Relaxed structures: Ir(001) on YVO4(100) (zircon structure)

The metal film is strained to fit the substrate, and the learned potential PET-MAD placed it. DFT then relaxed the substrate's upper half and the film's two nearest planes, with the rest of the film rigid.

The substrate's slab alone (48 O, 12 V and 12 Y atoms), relaxed in r2SCAN+rVV10:
72
Lattice="6.2718 0 0 0 14.2093 0 0 0 28.33" pbc="T T F"
O 4.305 0.005 5.5
O 3.535 3.553 5.5
O 4.305 7.109 5.5
O 3.535 10.658 5.5
O 2.007 1.301 6.636
O 5.835 2.253 6.631
O 5.833 4.854 6.629
O 2.008 5.805 6.63
O 2.007 8.405 6.636
O 5.835 9.358 6.631
O 5.833 11.959 6.629
O 2.008 12.909 6.63
V 3.151 0.001 6.69
V 4.69 3.554 6.689
V 3.151 7.105 6.69
V 4.69 10.659 6.689
Y 6.233 0.001 6.82
Y 1.607 3.552 6.821
Y 6.233 7.105 6.82
Y 1.607 10.657 6.821
O 3.634 3.553 8.068
O 4.208 7.101 8.069
O 3.634 10.658 8.068
O 4.208 14.206 8.069
O 0.472 -0.001 9.008
O 1.096 3.552 9.008
O 0.472 7.104 9.008
O 1.096 10.657 9.008
V 1.568 0 10.316
Y 4.704 0 10.316
O 2.658 1.311 10.316
O 5.182 2.241 10.316
V 0 3.552 10.316
Y 3.136 3.552 10.316
O 5.182 4.863 10.316
O 2.658 5.794 10.316
V 1.568 7.105 10.316
Y 4.704 7.105 10.316
O 2.658 8.416 10.316
O 5.182 9.346 10.316
V 0 10.657 10.316
Y 3.136 10.657 10.316
O 5.182 11.968 10.316
O 2.658 12.898 10.316
O 0.469 0 11.624
O 1.098 3.552 11.625
O 0.469 7.105 11.624
O 1.098 10.656 11.625
O 3.635 3.554 12.564
O 4.204 7.101 12.563
O 3.635 10.658 12.564
O 4.204 14.205 12.563
Y 6.231 -0.001 13.813
Y 1.605 3.552 13.813
Y 6.231 7.104 13.813
Y 1.605 10.656 13.813
V 3.149 -0.001 13.942
V 4.688 3.553 13.945
V 3.149 7.104 13.942
V 4.688 10.657 13.945
O 2.005 1.3 13.994
O 5.831 2.252 14.004
O 5.83 4.854 14.004
O 2.005 5.805 14.001
O 2.005 8.405 13.994
O 5.831 9.357 14.004
O 5.83 11.958 14.004
O 2.005 12.91 14.001
O 4.303 0.002 15.132
O 3.529 3.551 15.131
O 4.303 7.107 15.132
O 3.529 10.655 15.131

The strained film alone (48 Ir atoms), relaxed in r2SCAN+rVV10:
48
Lattice="6.2718 0 0 0 14.2093 0 0 0 28.33" pbc="T T F"
Ir 0.379 0.361 17.368
Ir 2.992 1.545 17.368
Ir 5.605 2.729 17.368
Ir 1.947 3.913 17.368
Ir 4.56 5.097 17.368
Ir 0.901 6.281 17.368
Ir 3.515 7.465 17.368
Ir 6.128 8.649 17.368
Ir 2.469 9.834 17.368
Ir 5.082 11.018 17.368
Ir 1.424 12.202 17.368
Ir 4.037 13.386 17.368
Ir 4.822 0.953 19.175
Ir 1.164 2.137 19.175
Ir 3.777 3.321 19.175
Ir 0.118 4.505 19.175
Ir 2.732 5.69 19.175
Ir 5.345 6.874 19.175
Ir 1.686 8.058 19.175
Ir 4.3 9.242 19.175
Ir 0.641 10.426 19.175
Ir 3.254 11.61 19.175
Ir 5.868 12.794 19.175
Ir 2.209 13.978 19.175
Ir 0.38 0.362 21.097
Ir 2.993 1.546 21.097
Ir 5.606 2.73 21.097
Ir 1.948 3.914 21.097
Ir 4.561 5.098 21.097
Ir 0.902 6.282 21.097
Ir 3.516 7.466 21.097
Ir 6.129 8.651 21.097
Ir 2.47 9.835 21.097
Ir 5.084 11.019 21.097
Ir 1.425 12.203 21.097
Ir 4.038 13.387 21.097
Ir 4.822 0.954 23.015
Ir 1.164 2.138 23.015
Ir 3.777 3.322 23.015
Ir 0.118 4.506 23.015
Ir 2.732 5.69 23.015
Ir 5.345 6.874 23.015
Ir 1.686 8.058 23.015
Ir 4.3 9.243 23.015
Ir 0.641 10.427 23.015
Ir 3.254 11.611 23.015
Ir 5.868 12.795 23.015
Ir 2.209 13.979 23.015
